Relaxed surfaces of Ta5B2C4 (P-6m2)

Miller indices refer to the conventional cell with roughly a = 3.1 Å, c = 13.8 Å. A slab's termination, or an adsorbate's site, needn't be the most stable one. Unless it was free, the lattice is the bulk crystal's, which may come from another functional.

A (10-14) slab (20 B, 40 C and 50 Ta atoms), relaxed in r2SCAN with the first 40 atoms held:
110
Lattice="6.2419 0 0 0 17.4886 0 0 0 25.5225" pbc="T T F"
C 1.56 7.911 10.754
C 4.681 7.911 10.754
Ta 1.56 13.767 10.776
Ta 4.681 13.767 10.776
Ta 0 9.514 10.869
Ta 3.121 9.514 10.869
C 0 0.997 11.048
C 3.121 0.997 11.048
B 1.56 11.362 11.177
B 4.681 11.362 11.177
Ta 0 16.398 11.699
Ta 3.121 16.398 11.699
C 0 14.257 12.307
C 3.121 14.257 12.307
Ta 1.56 1.504 12.593
Ta 4.681 1.504 12.593
B 1.56 10.248 12.593
B 4.681 10.248 12.593
C 0 3.124 12.721
C 3.121 3.124 12.721
Ta 1.56 4.655 12.779
Ta 4.681 4.655 12.779
C 0 6.24 12.879
C 3.121 6.24 12.879
Ta 0 12.096 12.9
Ta 3.121 12.096 12.9
Ta 1.56 7.843 12.994
Ta 4.681 7.843 12.994
C 1.56 16.815 13.173
C 4.681 16.815 13.173
B 0 9.691 13.301
B 3.121 9.691 13.301
Ta 1.56 14.728 13.823
Ta 4.681 14.728 13.823
C 1.56 12.586 14.432
C 4.681 12.586 14.432
B 0 8.577 14.717
B 3.121 8.577 14.717
Ta 0 17.322 14.717
Ta 3.121 17.322 14.717
Ta 0 2.211 7.672
C 0 0.199 8.063
C 3.121 17.348 8.174
C 3.121 6.373 8.349
B 1.565 13.576 8.341
B 4.677 13.578 8.341
C 6.241 6.435 8.419
B 0 12.999 8.426
Ta 1.521 4.926 8.498
Ta 4.721 4.925 8.495
C 3.121 9.592 8.572
C 6.241 9.573 8.557
Ta 1.566 8.028 8.673
Ta 4.675 8.027 8.672
C 1.57 2.68 8.834
C 4.673 2.68 8.834
Ta 1.544 11.165 8.845
Ta 4.696 11.162 8.847
B 3.12 12.994 8.792
Ta 3.122 15.44 8.764
Ta 6.241 15.379 8.781
Ta 1.618 0.535 9.441
Ta 4.626 0.535 9.441
C 1.551 15.907 10.198
C 4.689 15.909 10.202
Ta 3.12 3.12 10.383
Ta 0 3.188 10.497
B 0 11.89 10.517
B 3.12 11.913 10.482
C 1.561 4.772 10.604
C 4.681 4.775 10.599
Ta 0.002 6.306 10.703
Ta 3.119 6.285 10.689
C 1.562 1.457 14.896
C 4.68 1.459 14.89
Ta 0.001 3.009 14.885
Ta 3.119 3.03 14.905
C 1.56 4.591 15.025
C 4.683 4.577 15.009
Ta 4.681 10.402 14.975
Ta 3.135 6.187 15.079
Ta 6.229 6.179 15.076
Ta 1.56 10.486 15.121
C 3.138 15.163 15.285
C 6.228 15.161 15.286
B 1.562 8.038 15.405
B 4.68 8 15.435
Ta 0.072 13.072 16.072
Ta 3.06 13.068 16.067
C 0.001 10.892 16.615
C 3.123 10.894 16.614
Ta 1.562 15.698 16.727
Ta 4.683 15.703 16.742
Ta 1.563 1.314 16.966
Ta 4.68 1.319 16.956
Ta 3.128 8.653 17.016
Ta 6.236 8.655 17.016
Ta 1.561 4.48 17.125
Ta 4.684 4.468 17.113
C 3.134 17.252 17.096
C 6.231 17.253 17.097
C 0.002 2.904 17.186
C 3.121 2.899 17.195
B 4.682 6.902 17.22
C 1.562 13.764 17.324
B 1.562 6.919 17.356
C 4.684 13.372 17.435
B 0.001 6.263 17.516
B 3.121 6.26 17.518
Ta 4.683 11.353 17.805

A (10-11) slab (8 B, 16 C and 20 Ta atoms), relaxed in r2SCAN with the first 20 atoms held:
44
Lattice="3.1209 0 0 1.5605 14.0098 0 0 0 27.4013" pbc="T T F"
C 1.56 7.55 11.372
B 3.121 13.141 11.553
Ta 3.121 6.049 11.995
Ta 1.56 11.355 12.12
Ta 1.56 3.332 12.379
C 3.121 9.875 12.747
Ta 3.121 0.569 12.754
B 3.121 12.793 13.321
Ta 1.56 8.418 13.379
C 3.121 4.374 13.502
C 1.56 1.702 13.895
C 3.121 7.029 14.024
B 1.56 12.619 14.205
Ta 1.56 5.527 14.647
Ta 3.121 10.834 14.772
Ta 3.121 2.811 15.031
Ta 1.56 0.047 15.406
C 1.56 9.353 15.399
Ta 3.121 7.897 16.031
B 1.56 12.272 15.973
Ta 3.121 1.519 7.722
B 3.121 13.781 8.075
C 1.56 2.758 8.543
B 1.56 13.4 8.647
Ta 3.121 11.87 9.592
Ta 3.121 3.709 9.779
C 1.56 10.344 10.031
Ta 1.56 1.036 10.125
B 1.56 13.288 10.713
C 1.56 4.875 10.821
Ta 3.121 9.025 10.835
C 3.121 2.223 11.225
C 1.56 3.833 16.182
C 3.121 1.186 16.573
C 1.56 6.526 16.712
B 3.121 12.009 16.799
Ta 3.121 5.018 17.291
Ta 1.56 10.234 17.308
Ta 1.56 2.32 17.606
C 3.121 8.898 18.11
Ta 1.56 7.405 18.596
C 3.121 3.271 18.857
C 3.121 6.045 19.393
Ta 1.56 4.554 19.693

A (10-12) slab (10 B, 20 C and 25 Ta atoms), relaxed in r2SCAN with the first 24 atoms held:
55
Lattice="3.1209 0 0 0 14.7712 0 0 0 28.8958" pbc="T T F"
C 1.56 9.695 11.63
Ta 0 8.149 11.99
C 1.56 6.666 12.375
Ta 0 14.322 12.481
Ta 1.56 2.336 12.608
Ta 0 5.078 12.718
B 1.56 12.463 12.718
B 0 12.134 13.556
C 1.56 0.46 13.806
Ta 1.56 10.275 13.794
C 0 3.159 13.9
C 0 8.706 14.145
Ta 1.56 7.16 14.505
C 0 5.677 14.89
Ta 1.56 13.332 14.996
Ta 0 1.347 15.123
Ta 1.56 4.089 15.233
B 0 11.474 15.233
B 1.56 11.144 16.072
Ta 0 9.286 16.309
C 0 14.242 16.322
C 1.56 2.17 16.415
C 1.56 7.717 16.66
Ta 0 6.171 17.02
Ta 0 1.345 7.692
B 1.56 14.35 7.746
B 0 13.879 8.27
C 1.56 2.444 8.701
Ta 1.56 12.201 8.903
C 0 10.636 9.068
Ta 1.56 9.172 9.6
C 0 7.571 9.777
Ta 1.56 0.494 9.995
Ta 0 3.219 10.024
B 0 13.422 10.246
Ta 1.56 6.154 10.316
B 1.56 13.107 11.043
C 0 1.475 11.274
C 1.56 4.146 11.345
Ta 0 11.279 11.318
C 1.56 4.694 17.447
Ta 1.56 0.318 17.601
Ta 0 12.314 17.615
Ta 0 3.097 17.715
B 1.56 10.509 17.941
B 0 10.049 18.579
Ta 1.56 8.217 18.714
C 0 1.196 18.887
C 1.56 13.288 18.89
C 0 6.748 19.235
Ta 1.56 5.162 19.481
Ta 1.56 2.159 20.132
C 0 3.739 20.06
Ta 0 14.317 20.153
C 1.56 0.445 21.23

A (20-23) slab (16 B, 32 C and 40 Ta atoms), relaxed in r2SCAN with the first 37 atoms held:
88
Lattice="3.1209 0 0 1.5605 28.6639 0 0 0 27.6629" pbc="T T F"
B 1.56 12.93 11.738
Ta 1.56 25.559 11.706
C 1.56 7.126 11.905
C 3.121 24.027 12.193
Ta 3.121 5.573 12.386
C 3.121 18.48 12.436
Ta 1.56 2.832 12.517
Ta 3.121 0.046 12.635
B 3.121 12.675 12.602
C 1.56 15.783 12.579
Ta 1.56 22.518 12.687
Ta 1.56 10.845 13.002
B 3.121 26.88 13.034
C 3.121 21.075 13.201
C 3.121 9.313 13.489
C 3.121 3.766 13.732
Ta 1.56 19.523 13.682
Ta 3.121 16.782 13.813
C 1.56 1.069 13.876
Ta 1.56 13.996 13.931
B 1.56 26.625 13.898
Ta 1.56 7.804 13.984
B 3.121 12.166 14.331
Ta 3.121 24.795 14.298
C 3.121 6.361 14.497
C 1.56 23.263 14.785
Ta 1.56 4.809 14.979
C 1.56 17.715 15.028
Ta 3.121 2.068 15.11
B 1.56 11.911 15.195
C 3.121 15.018 15.172
Ta 3.121 27.946 15.227
Ta 3.121 21.754 15.28
Ta 3.121 10.081 15.594
B 1.56 26.115 15.627
C 1.56 20.311 15.793
C 1.56 8.548 16.082
Ta 3.121 1.442 7.718
B 3.121 28.336 7.907
B 1.56 27.902 8.453
C 1.56 2.607 8.645
Ta 1.56 15.393 9.006
B 3.121 13.631 9.2
Ta 3.121 26.286 9.241
C 1.56 24.732 9.544
B 1.56 13.21 9.759
C 3.121 16.563 9.926
Ta 3.121 3.441 9.962
Ta 1.56 0.747 10.065
Ta 3.121 23.326 10.218
Ta 3.121 11.585 10.534
C 1.56 21.747 10.547
B 1.56 27.605 10.484
C 1.56 10.031 10.834
C 1.56 4.51 11.107
Ta 1.56 17.445 11.181
Ta 3.121 20.373 11.207
C 3.121 1.831 11.267
B 3.121 27.365 11.311
Ta 3.121 14.728 11.372
Ta 3.121 8.639 11.507
C 1.56 2.982 16.35
Ta 3.121 18.756 16.251
Ta 1.56 15.955 16.366
B 3.121 25.764 16.43
C 3.121 0.303 16.494
Ta 3.121 7.078 16.532
Ta 3.121 13.205 16.629
Ta 1.56 23.96 16.768
C 1.56 5.627 17.11
B 1.56 11.456 17.125
C 3.121 22.528 17.413
Ta 1.56 1.34 17.624
Ta 3.121 4.056 17.555
C 3.121 16.964 17.572
B 3.121 11.056 17.78
C 1.56 14.296 17.817
Ta 1.56 20.953 17.797
Ta 1.56 9.24 18.073
C 3.121 19.605 18.512
C 3.121 7.837 18.733
Ta 1.56 18.037 18.731
C 3.121 2.174 18.956
Ta 3.121 15.436 18.982
Ta 1.56 6.31 19.063
C 3.121 4.886 19.734
Ta 1.56 3.375 19.904
C 1.56 16.424 19.974

A (20-21) slab (16 B, 32 C and 40 Ta atoms), relaxed in r2SCAN with the first 47 atoms held:
88
Lattice="3.1209 0 0 1.5605 27.6257 0 0 0 29.0217" pbc="T T F"
C 3.121 16.288 11.776
Ta 1.56 25.462 11.772
Ta 1.56 8.979 11.962
Ta 3.121 1.106 12.094
Ta 3.121 20.168 12.157
B 1.56 13.24 12.381
C 3.121 4.965 12.473
C 3.121 24.049 12.539
C 3.121 7.658 12.738
Ta 1.56 17.501 12.8
B 3.121 27.009 12.83
C 1.56 2.343 13.121
Ta 3.121 11.517 13.117
Ta 1.56 22.659 13.307
Ta 3.121 14.786 13.439
Ta 1.56 6.223 13.502
B 1.56 26.921 13.726
C 3.121 18.646 13.818
C 1.56 10.104 13.884
Ta 3.121 3.556 14.145
C 3.121 21.338 14.083
B 1.56 13.064 14.175
C 1.56 16.023 14.466
Ta 3.121 25.198 14.462
Ta 3.121 8.714 14.652
Ta 1.56 0.841 14.784
Ta 1.56 19.904 14.847
B 3.121 12.975 15.071
C 1.56 4.701 15.163
C 1.56 23.784 15.229
C 1.56 7.393 15.428
Ta 3.121 17.237 15.49
B 1.56 26.744 15.52
C 3.121 2.078 15.811
Ta 1.56 11.253 15.807
Ta 3.121 22.395 15.997
Ta 1.56 14.522 16.129
Ta 3.121 5.959 16.192
B 3.121 26.656 16.416
C 1.56 18.381 16.508
C 3.121 9.839 16.574
Ta 1.56 3.291 16.835
C 1.56 21.074 16.773
B 3.121 12.799 16.864
C 3.121 15.759 17.155
Ta 1.56 24.933 17.152
Ta 1.56 8.45 17.342
B 3.121 27.513 7.817
B 1.56 27.465 8.289
Ta 3.121 15.242 8.35
B 1.56 13.538 8.869
C 1.56 16.558 9.045
Ta 3.121 25.73 9.239
B 3.121 13.225 9.497
Ta 1.56 1.352 9.564
C 1.56 24.27 9.745
Ta 3.121 17.625 10.182
B 1.56 27.274 10.184
C 3.121 2.683 10.351
Ta 1.56 11.766 10.555
Ta 3.121 23.048 10.698
Ta 1.56 15.002 10.786
B 3.121 27.187 11.039
C 3.121 10.275 11.101
C 1.56 18.894 11.102
C 1.56 21.633 11.375
Ta 1.56 3.7 11.524
B 3.121 13.299 11.526
Ta 3.121 0.71 17.422
Ta 3.121 19.658 17.515
B 1.56 12.613 17.711
C 3.121 4.425 17.886
C 3.121 23.645 17.992
Ta 1.56 17.002 18.081
C 3.121 7.149 18.154
Ta 3.121 10.898 18.391
C 1.56 1.73 18.541
Ta 1.56 22.162 18.573
Ta 1.56 5.701 18.877
C 3.121 18.063 19.237
C 1.56 9.645 19.321
Ta 3.121 3.042 19.431
C 3.121 20.882 19.496
Ta 3.121 8.205 19.944
Ta 1.56 19.422 19.945
C 1.56 4.109 20.595
C 1.56 6.928 20.874
Ta 3.121 5.46 21.302

A (10-14) slab (10 B, 20 C and 25 Ta atoms), relaxed in r2SCAN with the first 20 atoms held:
55
Lattice="3.1209 0 0 0 17.4886 0 0 0 25.0001" pbc="T T F"
C 1.56 4.795 10.597
Ta 0 6.326 10.654
C 1.56 7.911 10.754
Ta 1.56 13.767 10.776
Ta 0 9.514 10.869
C 0 0.997 11.048
B 1.56 11.362 11.177
Ta 0 16.398 11.699
C 0 14.257 12.307
Ta 1.56 1.504 12.593
B 1.56 10.248 12.593
C 0 3.124 12.721
Ta 1.56 4.655 12.779
C 0 6.24 12.879
Ta 0 12.096 12.9
Ta 1.56 7.843 12.994
C 1.56 16.815 13.173
B 0 9.691 13.301
Ta 1.56 14.728 13.823
C 1.56 12.586 14.432
Ta 0 2.056 7.626
C 0 0.068 8.056
B 1.56 13.594 8.333
C 0 6.432 8.359
Ta 1.56 4.928 8.462
C 0 9.591 8.558
Ta 1.56 8.029 8.651
B 0 13.001 8.653
Ta 0 15.431 8.746
Ta 1.56 11.168 8.845
C 1.56 2.651 8.864
Ta 1.56 0.476 9.563
C 1.56 15.891 10.19
Ta 0 3.166 10.437
B 0 11.909 10.489
B 0 8.572 14.678
Ta 0 17.385 14.675
C 1.56 1.491 14.87
Ta 0 3.046 14.919
C 1.56 4.612 15.02
Ta 1.56 10.459 15.019
Ta 0 6.195 15.07
C 0 15.183 15.265
B 1.56 8.033 15.397
Ta 0 12.982 16.194
C 0 10.841 16.558
Ta 1.56 15.679 16.707
Ta 0 8.764 16.941
Ta 1.56 1.314 16.95
Ta 1.56 4.513 17.126
C 0 17.282 17.063
C 0 2.928 17.182
B 1.56 6.969 17.284
C 1.56 13.755 17.333
B 0 6.304 17.517

A (10-15) slab (12 B, 24 C and 30 Ta atoms), relaxed in r2SCAN with the first 24 atoms held:
66
Lattice="3.1209 0 0 1.5605 19.2769 0 0 0 26.1432" pbc="T T F"
B 1.56 10.434 10.984
Ta 1.56 0.48 11.305
C 3.121 2.077 11.611
C 3.121 17.529 11.641
Ta 1.56 3.592 11.837
C 3.121 5.156 12.111
Ta 3.121 15.383 12.058
B 1.56 9.171 12.269
Ta 1.56 6.737 12.402
C 3.121 13.187 12.426
Ta 3.121 10.974 12.778
B 3.121 8.54 12.911
Ta 1.56 17.862 13.232
C 1.56 0.182 13.538
C 1.56 15.634 13.569
Ta 3.121 1.697 13.764
C 1.56 3.261 14.038
Ta 1.56 13.488 13.985
B 3.121 7.276 14.196
Ta 3.121 4.842 14.329
C 1.56 11.292 14.354
Ta 1.56 9.079 14.705
B 1.56 6.645 14.838
Ta 3.121 15.967 15.16
Ta 1.56 4.283 7.666
C 3.121 5.781 7.656
C 1.56 2.057 7.759
Ta 1.56 7.413 8.128
C 3.121 8.97 8.196
Ta 1.56 0.036 8.334
B 1.56 12.97 8.395
Ta 1.56 10.528 8.649
B 3.121 12.369 8.579
C 3.121 16.923 8.571
Ta 3.121 14.785 9.006
Ta 3.121 2.382 9.346
C 3.121 0.155 9.695
C 1.56 3.995 9.721
Ta 3.121 5.489 9.936
Ta 1.56 17.214 9.979
C 1.56 7.089 10.167
B 3.121 11.055 10.382
Ta 3.121 8.655 10.515
C 1.56 15.059 10.492
Ta 1.56 12.864 10.853
C 3.121 13.753 15.503
C 1.56 17.558 15.516
Ta 3.121 19.12 15.689
C 3.121 1.383 15.985
B 1.56 5.371 16.082
Ta 3.121 11.621 16.058
Ta 1.56 2.978 16.213
C 3.121 9.386 16.295
Ta 3.121 7.176 16.651
B 3.121 4.749 16.769
Ta 1.56 14.077 17.016
C 1.56 11.909 17.442
C 3.121 15.623 17.514
Ta 1.56 17.182 17.555
Ta 1.56 9.535 17.683
C 3.121 18.749 17.951
Ta 3.121 1.063 18.06
C 1.56 7.493 18.222
Ta 1.56 5.302 18.364
B 3.121 3.495 18.472
B 1.56 2.796 18.647

A (0001) slab (2 B, 4 C and 5 Ta atoms), relaxed in r2SCAN with the first 4 atoms held:
11
Lattice="3.1209 0 0 -1.5605 2.7028 0 0 0 27.0041" pbc="T T F"
Ta 1.56 0.901 11.732
C 0 0 12.97
Ta 0 1.802 14.323
C 0 0 15.676
B 1.56 0.901 7.526
B 0 1.802 7.491
Ta 0 0 9.133
C 0 1.802 10.446
Ta 1.56 0.901 16.997
C 0 1.802 18.291
Ta 0 0 19.481

A (10-16) slab (12 B, 24 C and 30 Ta atoms), relaxed in r2SCAN with the first 29 atoms held:
66
Lattice="3.1209 0 0 0 21.2593 0 0 0 25.9687" pbc="T T F"
B 0 10.263 10.945
Ta 1.56 20.893 10.945
C 1.56 18.644 11.078
Ta 1.56 16.468 11.299
C 0 1.196 11.395
B 1.56 9.576 11.528
C 1.56 14.248 11.466
Ta 1.56 12.013 11.616
Ta 1.56 2.684 11.757
C 0 4.217 12.172
Ta 1.56 5.765 12.605
B 1.56 8.201 12.693
Ta 0 18.831 12.693
C 0 16.582 12.826
Ta 0 14.406 13.046
C 1.56 20.393 13.143
C 0 12.186 13.214
B 0 7.514 13.276
Ta 0 9.951 13.363
Ta 0 0.622 13.505
C 1.56 2.155 13.92
Ta 0 3.703 14.353
B 0 6.14 14.441
Ta 1.56 16.769 14.441
C 1.56 14.52 14.574
Ta 1.56 12.345 14.794
C 0 18.331 14.89
B 1.56 5.452 15.023
C 1.56 10.125 14.962
C 1.56 1.546 7.543
Ta 1.56 3.747 7.661
C 0 5.244 7.79
Ta 1.56 20.756 7.935
C 1.56 18.339 7.987
Ta 1.56 16.336 8.256
Ta 1.56 6.805 8.39
C 0 8.349 8.594
Ta 0 1.71 9.177
Ta 1.56 9.84 9.204
B 1.56 12.303 9.193
C 0 20.746 9.312
B 0 11.676 9.408
Ta 0 18.554 9.47
C 1.56 3.271 9.68
C 0 16.294 9.686
Ta 0 14.01 9.907
Ta 0 4.738 10.04
C 1.56 6.32 10.401
Ta 0 7.849 10.872
Ta 1.56 7.901 15.127
Ta 1.56 19.849 15.241
C 0 0.099 15.664
Ta 1.56 1.675 16.041
Ta 0 14.67 16.109
Ta 0 10.196 16.342
C 0 12.504 16.317
B 1.56 4.131 16.391
Ta 0 5.946 16.698
C 0 8.088 16.739
C 1.56 16.174 16.753
B 0 3.402 16.895
Ta 0 17.733 16.896
C 1.56 19.239 17.446
Ta 0 20.823 17.7
B 0 1.963 17.946
B 1.56 1.204 18.3

A (10-17) slab (14 B, 28 C and 35 Ta atoms), relaxed in r2SCAN with the first 33 atoms held:
77
Lattice="3.1209 0 0 1.5605 23.3864 0 0 0 26.5811" pbc="T T F"
C 1.56 2.649 11.228
Ta 1.56 9.301 11.188
B 1.56 11.725 11.457
Ta 3.121 4.106 11.7
B 3.121 10.996 11.987
C 1.56 5.603 12.229
C 3.121 20.072 12.216
Ta 3.121 13.419 12.256
C 3.121 15.659 12.275
Ta 3.121 17.886 12.273
Ta 3.121 22.324 12.252
C 3.121 0.462 12.816
Ta 3.121 7.115 12.776
B 3.121 9.538 13.046
Ta 1.56 1.919 13.289
B 1.56 8.809 13.575
C 3.121 3.417 13.817
Ta 1.56 11.232 13.845
C 1.56 17.885 13.805
Ta 1.56 20.138 13.84
C 1.56 13.473 13.863
Ta 1.56 15.699 13.862
Ta 1.56 4.928 14.365
C 3.121 21.662 14.405
B 1.56 7.351 14.635
Ta 1.56 23.119 14.878
B 3.121 6.623 15.164
C 1.56 1.23 15.406
Ta 3.121 9.046 15.434
C 3.121 15.698 15.394
Ta 3.121 17.951 15.429
C 3.121 11.286 15.452
Ta 3.121 13.512 15.451
C 3.121 3.271 7.419
C 1.56 22.24 7.508
Ta 1.56 20.227 7.578
Ta 3.121 1.192 7.672
Ta 3.121 5.456 7.688
C 1.56 6.934 7.922
B 1.56 16.145 8.463
Ta 3.121 8.437 8.636
B 3.121 15.414 8.819
C 1.56 1.093 9.043
C 1.56 9.968 8.957
C 3.121 20.03 9.001
Ta 3.121 22.285 9.045
Ta 1.56 3.318 9.06
Ta 3.121 17.755 9.108
C 3.121 4.833 9.67
Ta 3.121 11.38 9.676
B 3.121 13.857 9.748
Ta 1.56 6.269 10.133
B 1.56 13.153 10.23
C 3.121 7.817 10.614
Ta 1.56 20.046 10.579
C 1.56 22.252 10.639
Ta 3.121 1.106 10.692
Ta 1.56 15.523 10.738
C 1.56 17.821 10.692
Ta 3.121 2.774 15.888
C 1.56 19.427 16.019
B 3.121 5.211 16.424
Ta 3.121 20.936 16.418
Ta 1.56 11.247 16.832
B 1.56 4.453 16.878
Ta 1.56 6.993 16.872
Ta 1.56 15.717 16.94
C 1.56 13.553 16.988
C 1.56 22.406 17.015
C 1.56 9.119 17.071
Ta 1.56 0.62 17.48
C 3.121 17.157 17.701
B 1.56 2.965 17.832
Ta 1.56 18.663 17.953
B 3.121 2.205 18.133
C 3.121 20.182 18.662
Ta 1.56 21.574 18.896

A (10-18) slab (16 B, 32 C and 40 Ta atoms), relaxed in r2SCAN with the first 38 atoms held:
88
Lattice="3.1209 0 0 0 25.6223 0 0 0 28.0787" pbc="T T F"
Ta 1.56 19.661 11.8
Ta 1.56 13.337 11.928
C 1.56 21.896 11.957
Ta 0 8.119 12.118
Ta 1.56 24.118 12.094
C 1.56 0.681 12.173
Ta 1.56 2.927 12.348
B 1.56 15.738 12.348
C 1.56 9.581 12.738
B 0 14.978 12.831
C 0 4.413 13.006
Ta 0 17.38 13.25
Ta 0 11.056 13.378
C 0 19.615 13.407
Ta 0 21.837 13.544
Ta 1.56 5.838 13.568
C 0 24.022 13.623
Ta 0 0.646 13.798
B 0 13.458 13.798
C 0 7.3 14.188
B 1.56 12.697 14.281
C 1.56 2.133 14.456
Ta 1.56 15.099 14.7
Ta 1.56 8.775 14.828
C 1.56 17.334 14.857
Ta 0 3.557 15.018
Ta 1.56 19.556 14.994
C 1.56 21.741 15.073
B 1.56 11.177 15.248
Ta 1.56 23.988 15.248
C 1.56 5.019 15.638
B 0 10.416 15.731
C 0 25.474 15.906
Ta 0 12.818 16.15
Ta 0 6.494 16.278
C 0 15.053 16.308
Ta 0 17.275 16.444
Ta 1.56 1.277 16.468
Ta 0 1.137 7.547
C 0 3.148 7.612
C 0 7.557 7.797
Ta 0 5.464 7.922
Ta 0 9.719 8.199
B 0 22.632 8.197
C 1.56 11.183 8.525
B 1.56 21.868 8.534
Ta 1.56 24.203 8.922
C 1.56 0.851 8.961
Ta 1.56 3.09 9.153
C 1.56 5.283 9.282
Ta 0 12.637 9.328
Ta 1.56 7.501 9.441
B 1.56 20.303 9.419
C 1.56 14.151 9.746
B 0 19.555 9.897
C 0 8.975 10.139
Ta 0 21.896 10.413
Ta 0 0.753 10.539
C 0 24.166 10.518
Ta 0 15.514 10.55
C 0 2.964 10.733
Ta 1.56 10.379 10.69
B 0 17.99 10.784
Ta 0 5.193 10.93
B 1.56 17.264 11.23
C 0 11.893 11.263
C 1.56 6.692 11.563
C 0 19.463 16.52
Ta 0 21.685 16.666
B 0 8.925 16.908
C 0 2.728 17.115
B 1.56 8.141 17.316
C 1.56 23.138 17.376
Ta 1.56 10.675 17.458
Ta 1.56 4.264 17.69
Ta 1.56 14.926 17.682
C 1.56 12.79 17.787
Ta 0 24.652 17.927
C 1.56 17.219 17.979
Ta 1.56 19.381 18.069
B 1.56 6.593 18.189
C 1.56 0.466 18.534
B 0 5.811 18.457
C 0 20.77 18.902
Ta 0 1.84 19.064
Ta 1.56 22.251 19.246
C 0 23.709 20.068
Ta 1.56 25.088 20.409
